Relaxed crystal structures

La4O4SeS2 (Amm2), relaxed in r2SCAN:
{"group": "Amm2", "cell": {"a": 8.531, "b": 4.068, "c": 13.026}, "sites": [["La", "2a", 0, 0, 0], ["La", "2b", 0.5, 0, 0.011], ["La", "4c", 0.2392, 0, 0.6866], ["O", "2a", 0, 0, 0.5892], ["O", "2b", 0.5, 0, 0.6118], ["O", "4c", 0.246, 0, 0.0866], ["Se", "2a", 0, 0, 0.3113], ["S", "4c", 0.3735, 0, 0.3504]]}

PmCuOSe (P4/nmm), relaxed in r2SCAN:
{"group": "P4/nmm", "origin": 2, "cell": {"a": 3.97, "c": 8.764}, "sites": [["Pm", "2c", 0.25, 0.25, 0.3644], ["Cu", "2a", 0.75, 0.25, 0], ["O", "2b", 0.75, 0.25, 0.5], ["Se", "2c", 0.25, 0.25, 0.8258]]}

Li2SeO4 (R-3), relaxed in r2SCAN:
{"group": "R-3", "cell": {"a": 13.954, "c": 9.306}, "sites": [["Li", "18f", 0.0163, 0.2081, 0.0856], ["Li", "18f", 0.0196, 0.212, 0.4154], ["Se", "18f", 0.0147, 0.2126, 0.7503], ["O", "18f", 0.0039, 0.3244, 0.7486], ["O", "18f", 0.0786, 0.2086, 0.8967], ["O", "18f", 0.0812, 0.2094, 0.606], ["O", "18f", 0.1042, 0.215, 0.2501]]}
